Relaxed structures from a DFT study of Al on Hf's site in a stack of amorphous HfO2 between Ti3AlC(001) electrodes

They can include metastable forms and reference structures, such as a clean host or a free molecule. Learned potentials proposed many of the starting structures, and made any amorphous part.

A periodic cell (Al25C16Hf62O126Ti56, net moment 0.7 μB), relaxed in r2SCAN:
285
Lattice="11.7866 0 0 0 11.7866 0 0.6227 -0.4848 26.7096" pbc="T T T"
Al 10.19 2.449 0.003
Al 7.44 11.077 0.015
Al 4.376 2.096 0.075
Al 1.637 10.86 0.067
Al 7.415 5.132 0.22
Al 4.552 7.98 0.162
Ti 0.071 6.647 1.807
Ti 8.947 9.586 1.775
Ti 8.939 0.799 1.923
Ti 0.06 3.69 1.914
Ti 2.986 3.661 1.866
C 10.376 5.176 1.944
Ti 8.982 6.697 1.929
Ti 5.947 0.7 1.964
C 1.539 2.181 1.984
C 4.488 5.115 2.033
Ti 2.981 6.542 2.021
C 7.47 8.099 1.963
Ti 0.098 9.581 1.979
Ti 5.999 9.564 1.996
C 4.479 10.998 1.991
C 10.389 11.054 1.991
Ti 2.989 0.667 2.069
C 7.414 2.205 2.055
Ti 5.923 3.624 2.139
Ti 8.886 3.708 2.104
C 1.552 8.074 2.072
Ti 0.079 0.716 2.198
Ti 5.993 6.6 2.194
Ti 3.07 9.487 2.187
Al 10.4 8.109 4.049
Ti 7.416 2.063 4.131
Al 4.479 2.159 4.11
Al 10.363 2.224 4.095
Ti 1.587 2.319 4.067
Ti 4.348 5.035 4.116
Al 1.523 5.115 4.091
Al 7.473 5.12 4.095
Ti 10.521 5.221 4.055
Ti 1.452 7.926 4.121
Al 4.505 8.059 4.099
Ti 7.541 8.242 4.051
Al 1.535 11.01 4.11
Al 7.443 11.049 4.093
Ti 10.242 10.999 4.085
Ti 4.622 11.064 4.105
Ti 5.97 6.598 5.976
Ti 3.054 9.512 6.048
Ti 3.01 0.705 6.13
Ti 11.788 0.784 6.08
C 1.536 2.19 6.107
Ti 8.96 3.624 6.149
C 10.389 5.159 6.129
Ti 8.93 6.642 6.051
C 7.423 8.086 6.125
Ti 11.83 9.553 6.121
C 7.422 2.188 6.212
Ti 5.959 3.64 6.159
C 4.497 5.116 6.212
Ti 2.989 6.544 6.202
C 1.549 8.083 6.196
C 4.476 11.009 6.207
C 10.369 11.057 6.164
Ti 5.935 0.715 6.328
Ti 3.08 3.584 6.338
Ti 11.889 3.705 6.303
Ti 5.989 9.587 6.253
Ti 8.859 9.605 6.299
Ti 8.867 0.707 6.367
Ti 11.879 6.606 6.379
Al 7.452 5.201 7.952
Al 4.563 7.925 7.995
Al 1.495 11.067 7.958
Al 1.686 5.105 8.114
Al 10.309 8.081 8.055
Al 4.427 2.015 8.219
Ti 1.53 2.076 8.166
Al 10.396 2.233 8.222
Ti 10.177 5.207 8.201
Ti 7.43 7.904 8.214
Ti 1.77 8.445 8.22
Ti 7.41 2.419 8.297
Ti 4.841 5.053 8.314
Ti 4.227 10.91 8.33
Ti 10.417 10.904 8.272
Al 7.326 11.099 8.253
O 4.094 1.17 9.94
O 1.628 5.291 9.938
Hf 11.919 6.888 9.967
O 6.694 11.213 9.961
O 1.325 2.284 10.083
O 10.586 2.572 10.059
O 10.667 5.276 10.097
O 7.4 8.102 10.248
O 4.184 10.1 10.172
O 10.236 10.754 10.233
O 7.292 2.435 10.29
Hf 3.383 6.559 10.258
O 4.748 4.976 10.627
O 1.861 8.054 10.583
Hf 6.549 6.143 10.837
Hf 9.32 8.958 10.804
Hf 11.226 0.668 10.887
Hf 0.257 3.924 10.902
O 1.343 -0.186 10.973
Hf 5.934 1.044 11.03
Hf 5.945 9.548 11.084
O 4.993 7.555 11.177
Hf 2.467 9.958 11.199
O 8.259 5.182 11.419
O 10.915 7.902 11.436
Hf 2.679 1.616 11.473
O 9.475 1.268 11.788
Hf 8.618 3.092 11.766
O 0.365 5.831 12.023
O 8.097 10.118 12.014
O 4.528 2.439 12.125
O 2.151 3.599 12.156
O 5.419 11.206 12.198
O 10.522 3.914 12.399
Hf 10.015 6.021 12.466
O 8.691 7.625 12.504
O 0.745 1.641 12.593
O 3.074 6.327 12.593
O 7.138 1.168 12.68
O 3.678 9.225 12.746
O 10.963 11.42 12.72
O 2.971 -0.04 12.756
Hf 4.115 4.312 12.755
O 1.107 9.53 12.839
O 6.182 8.714 12.945
O 5.741 5.672 13.015
Hf 1.043 7.499 13.013
Hf 8.934 -0.138 13.107
O 7.534 3.535 13.361
Hf 4.609 7.532 13.468
Hf 1.012 11.478 13.553
O 11.133 7.034 14.018
Hf 7.883 8.723 13.967
Hf 4.557 10.845 13.989
Hf 0.994 3.094 14.1
O 9.581 9.906 14.215
O 9.099 5.532 14.326
O 2.916 4.005 14.519
O 6.928 10.646 14.545
O 8.723 1.181 14.621
Hf 6.76 1.932 14.552
O 5.374 3.552 14.712
Hf 7.03 5.047 14.717
O 4.844 0.977 14.787
O 1.982 7.599 14.789
O 11.219 2.396 14.939
O 2.022 1.544 15.008
O 6.855 7.206 14.96
O 4.635 8.986 15.146
O 2.707 10.731 15.198
O 0.663 4.934 15.333
O 4.264 6.532 15.33
O 11.979 11.121 15.35
Hf 10.566 5.86 15.714
Hf 3.78 2.535 15.792
O 7.903 3.367 15.881
Hf 2.509 5.686 15.921
Hf 10.579 9.791 15.931
Hf 9.709 2.142 16.132
Hf 2.801 8.893 16.115
O 8.566 8.964 16.299
O 6.848 0.94 16.48
Hf 7.555 10.826 16.468
O 9.549 11.465 16.526
Hf 5.736 7.523 16.693
O 11.046 7.774 16.656
Hf 1.644 0.081 16.812
O 10.084 4.072 16.76
O 6.522 5.284 16.754
O 3.474 4.324 16.991
O 8.991 6.261 16.954
O 6.116 9.663 17.219
O 1.323 9.809 17.261
O 11.547 1.001 17.411
O 2.254 2.06 17.422
Al 8.325 4.585 17.415
O 1.966 7.099 17.368
O 4.934 2.385 17.57
O 3.65 -0.183 17.668
O 3.917 8.71 17.852
O 4.653 6.403 17.955
O 9.017 1.772 18.081
Hf 9.073 7.943 18.077
O 10.424 9.711 18.112
Hf 5.112 4.447 18.302
O 7.064 7.451 18.278
Hf 6.942 1.512 18.39
Hf 0.438 8.333 18.381
O 7.111 3.561 18.548
O 7.851 11.365 18.516
Hf 9.929 -0.027 18.588
Hf 0.572 2.411 18.729
Hf 4.924 10.337 18.71
Hf 3.552 1.483 19.034
O 1.671 0.302 19.15
O 11.803 4.274 19.096
O 8.906 5.018 19.16
Hf 3.298 7.108 19.303
O 10.695 7.243 19.364
O 5.445 0.498 19.476
O 3.533 5.186 19.794
O 10.925 1.523 19.863
O 1.431 7.438 19.906
O 2.079 2.749 19.994
O 8.493 8.554 19.974
O 12.236 9.7 20.045
O 4.887 2.992 20.062
O 6.094 5.357 20.06
Hf 10.613 5.32 20.168
O 6.186 9.576 20.187
Hf 6.736 7.391 20.277
O 3.57 9.964 20.28
Hf 7.663 4.089 20.536
O 9.374 -0.374 20.651
O 7.633 1.917 20.652
O 4.685 7.605 20.705
Hf 1.851 10.97 20.911
O 3.484 0.892 21.109
Hf 9.616 1.541 21.3
Hf 8.024 10.011 21.321
O 9.644 3.687 21.368
O 8.09 6.106 21.377
Hf 4.559 4.784 21.503
Hf 11.627 8.301 21.452
Hf 5.399 1.531 21.553
O 0.881 0.732 21.828
O 11.31 6.177 21.867
Hf 4.83 9.45 21.926
Hf 1.96 2.431 21.964
O 6.202 11.32 22.053
O 6.332 3.497 22.185
O 9.831 8.837 22.247
O 6.876 8.395 22.253
O 3.777 3.14 22.479
O 0.613 3.811 22.601
O 3.082 5.635 22.607
O 1.359 7.686 22.55
O 0.649 10.086 22.595
O 5.7 6.028 22.834
O 3.206 10.548 22.759
O 10.517 1.667 23.051
Hf 7.556 6.611 23.246
O 8.36 10.67 23.267
Hf 1.135 5.794 23.367
O 4.024 8.246 23.359
Hf 10.438 3.812 23.522
O 5.14 1.329 23.639
O 8.462 4.654 23.656
Hf 12.092 0.204 23.761
O 2.203 1.525 23.904
Hf 2.062 9.001 23.9
Hf 6.892 -0.092 24.153
Hf 6.891 3.534 24.239
Hf 9.698 9.252 24.247
Hf 4.155 6.412 24.267
Hf 3.674 -0.039 24.567
O 7.72 1.756 24.575
O 5.032 4.425 24.646
O 11.326 5.304 24.566
O 5.313 10.514 24.559
Hf 3.593 2.977 24.699
O 8.448 7.683 24.668
O 11.399 8.267 24.75
O 10.688 10.928 24.667
O 2.287 4.533 24.84
O 2.203 7.076 24.789
O 1.749 10.874 24.901
O 10.364 3.088 25.33
O 11.964 1.018 25.666
Ti 10.939 4.683 26.519
Al 11.227 7.77 26.517
Ti 1.839 1.518 26.647
Ti 7.916 7.491 26.578
Ti 5.177 10.292 26.602
Ti 11.125 10.982 26.641
Ti 7.936 1.797 26.677
Al 2.121 4.602 26.684
Ti 5.398 4.705 26.675
Ti 2.427 7.621 26.705

A periodic cell (Al25C16Hf62O126Ti56, net moment 1.8 μB), relaxed in r2SCAN:
285
Lattice="11.7866 0 0 0 11.7866 0 0.6227 -0.4848 26.7096" pbc="T T T"
Al 10.185 2.455 0.017
Ti 1.79 8.124 0.005
Al 7.427 11.1 -0.003
Al 4.331 2.133 0.066
Al 1.628 10.868 0.064
Al 7.377 5.16 0.232
Al 4.531 7.998 0.184
Ti 0.049 6.667 1.813
Ti 8.929 9.606 1.767
Ti 5.933 0.715 1.946
Ti 8.927 0.82 1.919
Ti 2.965 3.68 1.887
Ti 11.824 3.702 1.929
Ti 8.964 6.717 1.935
C 1.523 2.198 1.998
C 4.468 5.135 2.042
C 10.355 5.193 1.958
Ti 2.96 6.558 2.035
C 7.451 8.117 1.963
Ti 0.08 9.595 1.979
Ti 5.986 9.587 1.997
C 4.464 11.016 1.996
C 10.373 11.071 1.985
Ti 2.98 0.689 2.077
C 7.393 2.221 2.051
Ti 5.9 3.639 2.136
Ti 8.861 3.728 2.116
C 1.535 8.092 2.078
Ti 0.073 0.723 2.199
Ti 5.974 6.617 2.201
Ti 3.054 9.507 2.202
Al 10.387 8.127 4.05
Ti 7.401 2.076 4.131
Al 4.471 2.174 4.115
Al 10.351 2.235 4.097
Ti 1.577 2.335 4.077
Ti 4.334 5.048 4.123
Al 1.51 5.132 4.099
Al 7.457 5.136 4.098
Ti 10.509 5.239 4.061
Ti 1.436 7.942 4.126
Al 4.496 8.075 4.105
Ti 7.531 8.261 4.052
Al 1.522 11.027 4.115
Ti 10.232 11.014 4.082
Ti 4.617 11.085 4.11
Al 7.433 11.066 4.091
Ti 5.967 6.61 5.978
Ti 8.926 6.66 6.05
Ti 3.046 9.532 6.043
Ti 3.008 0.722 6.136
Ti 11.78 0.799 6.087
C 1.531 2.203 6.112
Ti 8.951 3.639 6.147
C 10.381 5.174 6.129
C 7.416 8.101 6.127
Ti 11.822 9.567 6.124
C 7.418 2.2 6.217
Ti 5.953 3.65 6.159
C 4.494 5.13 6.215
Ti 2.984 6.559 6.209
C 1.544 8.099 6.199
C 4.471 11.023 6.213
C 10.363 11.07 6.161
Ti 5.936 0.723 6.334
Ti 3.076 3.598 6.343
Ti 11.884 3.721 6.309
Ti 5.985 9.602 6.253
Ti 8.854 9.618 6.297
Ti 8.861 0.719 6.367
Ti 11.872 6.623 6.381
Al 7.45 5.215 7.953
Al 4.565 7.949 7.986
Al 1.493 11.082 7.956
Al 1.686 5.124 8.114
Al 10.305 8.099 8.061
Al 4.436 2.023 8.221
Ti 1.529 2.089 8.165
Al 10.391 2.238 8.214
Ti 10.168 5.224 8.196
Ti 7.431 7.917 8.218
Ti 1.77 8.46 8.22
Ti 7.416 2.434 8.304
Ti 4.839 5.061 8.31
Ti 4.226 10.933 8.337
Ti 10.41 10.911 8.268
Al 7.333 11.098 8.255
O 4.115 1.106 9.927
O 1.636 5.31 9.935
O 10.594 2.536 10.043
Hf 11.914 6.903 9.971
O 6.737 11.178 9.98
O 1.334 2.279 10.084
O 10.657 5.294 10.08
Hf 3.384 6.605 10.209
O 4.222 10.076 10.172
O 10.241 10.772 10.232
O 7.323 2.427 10.307
O 7.428 8.1 10.271
O 4.737 4.971 10.569
O 1.86 8.074 10.557
Hf 6.585 6.133 10.811
Hf 9.345 8.969 10.83
Hf 11.27 0.657 10.895
Hf 12.023 3.928 10.863
O 1.386 11.584 10.9
Hf 5.966 1.018 11.009
Hf 5.959 9.526 11.113
O 5.032 7.512 11.197
Hf 2.5 9.953 11.195
Hf 2.697 1.577 11.451
O 8.238 5.156 11.493
O 10.939 7.921 11.462
Hf 8.618 3.055 11.825
O 9.569 1.289 11.871
O 0.359 5.835 12.011
O 4.531 2.45 12.089
O 2.1 3.603 12.138
O 8.149 10.115 12.072
O 5.469 11.2 12.212
O 10.509 3.918 12.337
Hf 4.045 4.372 12.546
Hf 10.038 6.007 12.506
O 8.725 7.611 12.539
O 0.817 1.572 12.583
O 3.061 6.345 12.554
O 3.003 -0.085 12.717
O 7.204 1.164 12.651
O 3.741 9.203 12.723
O 11.018 11.364 12.71
O 1.161 9.509 12.84
Hf 1.075 7.482 13.009
O 6.216 8.688 12.981
O 5.704 5.572 13.071
Hf 9.02 -0.147 13.156
O 7.625 3.466 13.511
Hf 4.641 7.496 13.475
Hf 1.062 11.452 13.577
Hf 7.93 8.713 13.998
Hf 4.577 10.794 13.983
Hf 1.09 3.059 14.07
O 11.199 7.022 14.072
O 9.63 9.891 14.255
O 9.227 5.497 14.377
O 3.114 3.961 14.47
Hf 6.79 1.794 14.558
O 6.952 10.648 14.587
O 4.859 0.933 14.734
O 8.759 1.153 14.703
O 11.184 2.449 14.724
Hf 7.11 4.984 14.792
O 2.082 7.584 14.758
O 2.055 1.517 14.994
O 6.936 7.151 14.984
O 5.637 3.411 15.075
O 0.807 4.936 15.172
O 4.659 8.955 15.158
O 2.699 10.697 15.158
O 4.356 6.499 15.34
O 11.972 11.164 15.354
Hf 10.719 5.793 15.736
Hf 3.866 2.5 15.803
Hf 2.601 5.671 15.877
Hf 10.642 9.77 15.971
O 8.362 3.575 16.106
Hf 2.805 8.889 16.121
Hf 9.902 2.145 16.174
O 8.599 8.915 16.309
O 6.833 0.915 16.513
Hf 7.587 10.797 16.515
O 9.574 11.411 16.561
Hf 5.776 7.5 16.692
O 11.071 7.71 16.683
Hf 1.637 0.093 16.835
O 6.555 5.284 16.806
O 10.989 3.758 17.035
O 3.461 4.307 17.011
O 9.183 6.075 17.042
O 6.142 9.613 17.247
O 1.256 9.768 17.194
O 1.992 7.064 17.343
O 11.524 1.02 17.393
O 2.193 2.074 17.395
O 3.68 -0.168 17.572
O 4.889 2.359 17.631
Al 8.145 4.655 17.558
O 3.894 8.726 17.869
O 4.691 6.405 17.978
O 8.992 1.731 18.068
Hf 9.132 7.895 18.072
O 10.44 9.673 18.122
O 7.143 7.37 18.262
Hf 6.939 1.483 18.424
Hf 5.041 4.415 18.37
Hf 0.452 8.311 18.411
Hf 12.177 2.778 18.475
Hf 9.964 -0.001 18.592
O 7.024 3.533 18.603
O 7.85 11.339 18.562
Hf 4.911 10.358 18.694
Hf 3.444 1.483 19.012
O 1.749 0.125 19.083
O 8.89 4.911 19.202
Hf 3.315 7.126 19.302
O 10.699 7.279 19.437
O 5.4 0.504 19.503
O 11.874 4.491 19.467
O 10.929 1.707 19.768
O 3.522 5.194 19.808
O 1.965 2.732 19.869
O 1.472 7.468 19.92
O 8.5 8.574 19.939
O 4.818 3.008 20.095
O 6.089 5.355 20.103
O 12.228 9.7 20.05
O 6.188 9.572 20.159
Hf 10.503 5.418 20.341
Hf 6.749 7.4 20.261
O 3.594 9.972 20.281
O 9.449 -0.339 20.643
Hf 7.624 4.05 20.588
O 7.665 1.912 20.661
O 4.701 7.602 20.712
Hf 1.85 10.98 20.887
O 3.394 0.916 21.094
Hf 9.695 1.588 21.264
Hf 8.041 10.044 21.271
O 8.134 6.127 21.361
Hf 5.317 1.525 21.541
O 9.588 3.71 21.465
Hf 4.531 4.798 21.533
Hf 11.621 8.361 21.5
O 0.794 0.733 21.758
Hf 1.855 2.46 21.837
Hf 4.845 9.462 21.907
O 11.236 6.276 22.009
O 6.155 11.318 22.044
O 6.27 3.476 22.202
O 6.9 8.412 22.222
O 9.805 8.9 22.239
O 3.668 3.163 22.448
O 0.576 3.859 22.609
O 3.076 5.667 22.65
O 1.379 7.71 22.556
O 0.642 10.101 22.611
O 3.207 10.556 22.756
O 5.722 6.029 22.86
O 10.532 1.7 23.061
Hf 7.575 6.638 23.233
O 8.339 10.715 23.23
Hf 1.105 5.825 23.4
O 4.049 8.274 23.37
O 5.08 1.335 23.615
Hf 10.413 3.818 23.557
Hf 12.09 0.234 23.736
O 8.425 4.687 23.679
O 2.153 1.522 23.809
Hf 2.076 9.026 23.9
Hf 6.874 -0.067 24.133
Hf 9.662 9.305 24.25
Hf 6.845 3.578 24.25
Hf 4.163 6.455 24.277
Hf 3.648 -0.013 24.538
O 7.667 1.792 24.568
Hf 3.496 2.993 24.647
O 4.966 4.427 24.642
O 11.305 5.301 24.614
O 5.297 10.555 24.582
O 8.431 7.711 24.669
O 11.353 8.277 24.738
O 10.686 10.958 24.666
O 2.204 7.1 24.803
O 2.208 4.532 24.862
O 1.737 10.902 24.902
O 10.29 3.088 25.366
O 11.96 1.052 25.656
Ti 10.906 4.691 26.54
Al 11.201 7.788 26.506
Ti 7.89 7.515 26.577
Ti 5.148 10.308 26.606
Ti 11.128 11.007 26.634
Ti 1.817 1.522 26.664
Ti 7.932 1.835 26.666
Al 2.09 4.614 26.703
Ti 5.349 4.718 26.68

A periodic cell (Al25C16Hf62O126Ti56, net moment 0.9 μB), relaxed in r2SCAN:
285
Lattice="11.7866 0 0 0 11.7866 0 0.6227 -0.4848 26.7096" pbc="T T T"
Al 10.184 2.455 0.017
Ti 1.788 8.125 0.005
Al 7.427 11.101 -0.002
Al 4.337 2.14 0.067
Al 1.626 10.871 0.064
Al 7.379 5.158 0.233
Al 4.531 7.998 0.184
Ti 0.05 6.667 1.814
Ti 8.928 9.607 1.769
Ti 5.932 0.716 1.946
Ti 8.926 0.82 1.92
Ti 2.966 3.68 1.887
Ti 11.826 3.703 1.929
Ti 8.965 6.717 1.935
C 1.524 2.199 1.996
C 4.469 5.135 2.042
C 10.356 5.192 1.957
Ti 2.96 6.557 2.036
C 7.452 8.117 1.965
Ti 0.08 9.596 1.978
Ti 5.987 9.586 1.998
C 4.465 11.016 1.996
C 10.373 11.072 1.985
Ti 2.98 0.688 2.073
C 7.393 2.221 2.051
Ti 5.901 3.639 2.139
Ti 8.863 3.728 2.115
C 1.535 8.092 2.078
Ti 0.073 0.724 2.199
Ti 5.974 6.617 2.202
Ti 3.054 9.507 2.201
Al 10.388 8.128 4.05
Ti 7.401 2.076 4.131
Al 4.47 2.173 4.114
Al 10.351 2.235 4.097
Ti 1.576 2.334 4.076
Ti 4.335 5.048 4.123
Al 1.511 5.131 4.1
Al 7.458 5.135 4.098
Ti 10.51 5.239 4.061
Ti 1.437 7.941 4.125
Al 4.496 8.075 4.105
Ti 7.531 8.261 4.053
Al 1.523 11.027 4.115
Ti 10.232 11.014 4.083
Ti 4.618 11.085 4.109
Al 7.434 11.066 4.091
Ti 5.967 6.61 5.977
Ti 8.925 6.66 6.049
Ti 3.046 9.532 6.042
Ti 3.009 0.723 6.135
Ti 11.782 0.798 6.087
C 1.531 2.203 6.112
Ti 8.951 3.639 6.146
C 10.381 5.174 6.129
C 7.417 8.101 6.127
Ti 11.823 9.567 6.123
C 7.418 2.2 6.218
Ti 5.954 3.649 6.159
C 4.494 5.13 6.214
Ti 2.985 6.559 6.208
C 1.544 8.099 6.198
C 4.471 11.023 6.213
C 10.363 11.07 6.161
Ti 5.937 0.723 6.333
Ti 3.076 3.598 6.343
Ti 11.883 3.72 6.309
Ti 5.985 9.602 6.253
Ti 8.854 9.618 6.297
Ti 8.863 0.72 6.367
Ti 11.872 6.622 6.38
Al 7.45 5.215 7.954
Al 4.565 7.948 7.985
Al 1.494 11.081 7.956
Al 1.686 5.124 8.113
Al 10.305 8.097 8.059
Al 4.435 2.023 8.221
Ti 1.53 2.09 8.166
Al 10.392 2.238 8.216
Ti 10.167 5.226 8.196
Ti 7.43 7.915 8.218
Ti 1.769 8.46 8.218
Ti 7.416 2.434 8.305
Ti 4.838 5.06 8.31
Ti 4.227 10.933 8.337
Ti 10.412 10.91 8.268
Al 7.334 11.098 8.255
O 4.114 1.105 9.927
O 1.636 5.311 9.934
O 10.593 2.538 10.045
Hf 11.914 6.904 9.971
O 6.737 11.179 9.98
O 1.333 2.276 10.084
O 10.659 5.293 10.079
Hf 3.385 6.604 10.209
O 4.221 10.076 10.173
O 10.241 10.771 10.232
O 7.322 2.427 10.308
O 7.428 8.098 10.27
O 4.738 4.971 10.57
O 1.861 8.073 10.554
Hf 6.585 6.129 10.81
Hf 9.343 8.968 10.828
Hf 11.269 0.655 10.896
Hf 12.023 3.929 10.862
O 1.385 11.582 10.904
Hf 5.966 1.019 11.011
Hf 5.96 9.525 11.112
O 5.032 7.512 11.198
Hf 2.5 9.951 11.194
Hf 2.697 1.576 11.451
O 8.241 5.154 11.491
O 10.937 7.919 11.46
Hf 8.621 3.056 11.825
O 9.567 1.286 11.869
O 0.36 5.836 12.011
O 4.531 2.449 12.09
O 2.101 3.604 12.136
O 8.149 10.115 12.07
O 5.468 11.198 12.211
O 10.512 3.918 12.338
Hf 4.044 4.371 12.549
Hf 10.038 6.007 12.506
O 8.724 7.609 12.538
O 0.819 1.571 12.585
O 3.062 6.343 12.556
O 3.004 -0.087 12.718
O 7.203 1.159 12.652
O 3.738 9.201 12.724
O 11.018 11.365 12.711
O 1.159 9.507 12.838
Hf 1.075 7.48 13.013
O 6.215 8.691 12.981
O 5.707 5.57 13.072
Hf 9.018 -0.149 13.157
O 7.628 3.462 13.511
Hf 4.642 7.496 13.474
Hf 1.062 11.45 13.576
Hf 7.93 8.713 13.998
Hf 4.575 10.793 13.981
Hf 1.09 3.058 14.071
O 11.199 7.023 14.073
O 9.633 9.887 14.252
O 9.227 5.499 14.377
O 3.116 3.958 14.47
Hf 6.789 1.791 14.557
O 6.96 10.65 14.585
O 4.858 0.93 14.735
O 8.761 1.155 14.702
O 11.185 2.452 14.726
Hf 7.109 4.984 14.789
O 2.083 7.584 14.76
O 2.055 1.516 14.997
O 6.934 7.152 14.983
O 5.638 3.408 15.075
O 0.809 4.937 15.171
O 4.66 8.955 15.158
O 2.698 10.696 15.157
O 4.358 6.496 15.338
O 11.972 11.162 15.353
Hf 10.719 5.79 15.737
Hf 3.866 2.498 15.803
Hf 2.603 5.672 15.879
Hf 10.643 9.768 15.969
O 8.366 3.579 16.107
Hf 2.806 8.89 16.121
Hf 9.899 2.148 16.174
O 8.599 8.914 16.308
O 6.834 0.915 16.512
Hf 7.588 10.797 16.516
O 9.574 11.408 16.56
Hf 5.777 7.5 16.692
O 11.072 7.707 16.683
Hf 1.636 0.093 16.834
O 6.556 5.284 16.804
O 10.993 3.76 17.034
O 3.462 4.305 17.009
O 9.185 6.074 17.045
O 6.143 9.613 17.247
O 1.257 9.769 17.195
O 1.992 7.064 17.343
O 11.525 1.02 17.392
O 2.193 2.074 17.396
O 3.68 -0.168 17.57
O 4.89 2.358 17.632
Al 8.143 4.658 17.559
O 3.894 8.725 17.869
O 4.687 6.404 17.974
O 8.993 1.73 18.066
Hf 9.131 7.895 18.073
O 10.442 9.672 18.122
O 7.143 7.368 18.262
Hf 6.938 1.484 18.424
Hf 5.041 4.415 18.37
Hf 0.452 8.31 18.411
Hf 12.177 2.779 18.475
Hf 9.965 -0.001 18.591
O 7.023 3.534 18.601
O 7.851 11.34 18.561
Hf 4.911 10.358 18.693
Hf 3.444 1.482 19.013
O 1.75 0.125 19.084
O 8.89 4.91 19.202
Hf 3.316 7.126 19.302
O 10.699 7.277 19.435
O 5.4 0.503 19.502
O 11.874 4.492 19.466
O 10.93 1.706 19.768
O 3.521 5.194 19.808
O 1.966 2.733 19.87
O 1.472 7.465 19.92
O 8.5 8.574 19.938
O 4.82 3.007 20.094
O 6.088 5.356 20.103
O 12.229 9.699 20.051
O 6.189 9.573 20.157
Hf 10.502 5.417 20.34
Hf 6.75 7.399 20.263
O 3.594 9.972 20.28
O 9.45 -0.339 20.642
Hf 7.623 4.05 20.588
O 7.665 1.912 20.658
O 4.702 7.602 20.711
Hf 1.851 10.98 20.887
O 3.395 0.917 21.095
Hf 9.695 1.587 21.264
Hf 8.042 10.043 21.271
O 8.136 6.126 21.361
Hf 5.317 1.526 21.542
O 9.588 3.709 21.465
Hf 4.53 4.798 21.533
Hf 11.622 8.36 21.5
O 0.796 0.733 21.759
Hf 1.855 2.46 21.838
Hf 4.847 9.464 21.906
O 11.239 6.276 22.007
O 6.154 11.318 22.045
O 6.27 3.477 22.202
O 6.901 8.412 22.221
O 9.805 8.901 22.238
O 3.668 3.163 22.449
O 0.577 3.859 22.61
O 3.077 5.668 22.649
O 1.38 7.711 22.558
O 0.646 10.101 22.611
O 3.211 10.559 22.755
O 5.722 6.03 22.857
O 10.533 1.698 23.061
Hf 7.574 6.634 23.235
O 8.34 10.718 23.229
Hf 1.106 5.826 23.401
O 4.052 8.274 23.368
O 5.082 1.337 23.617
Hf 10.415 3.817 23.557
Hf 12.091 0.233 23.736
O 8.425 4.686 23.68
O 2.153 1.523 23.812
Hf 2.085 9.027 23.896
Hf 6.876 -0.065 24.133
Hf 9.66 9.305 24.249
Hf 6.844 3.574 24.252
Hf 4.165 6.453 24.277
Hf 3.649 -0.011 24.543
O 7.67 1.79 24.571
Hf 3.498 2.994 24.648
O 4.967 4.43 24.643
O 11.306 5.302 24.613
O 5.299 10.557 24.587
O 8.416 7.721 24.669
O 11.341 8.27 24.739
O 10.687 10.956 24.665
O 2.207 7.103 24.802
O 2.211 4.535 24.862
O 1.741 10.9 24.899
O 10.297 3.088 25.365
O 11.96 1.048 25.658
Ti 10.908 4.692 26.54
Al 11.196 7.784 26.508
Ti 7.89 7.512 26.58
Ti 5.147 10.308 26.608
Ti 11.123 11.006 26.634
Ti 1.818 1.526 26.662
Ti 7.93 1.833 26.668
Al 2.092 4.615 26.703
Ti 5.352 4.717 26.68
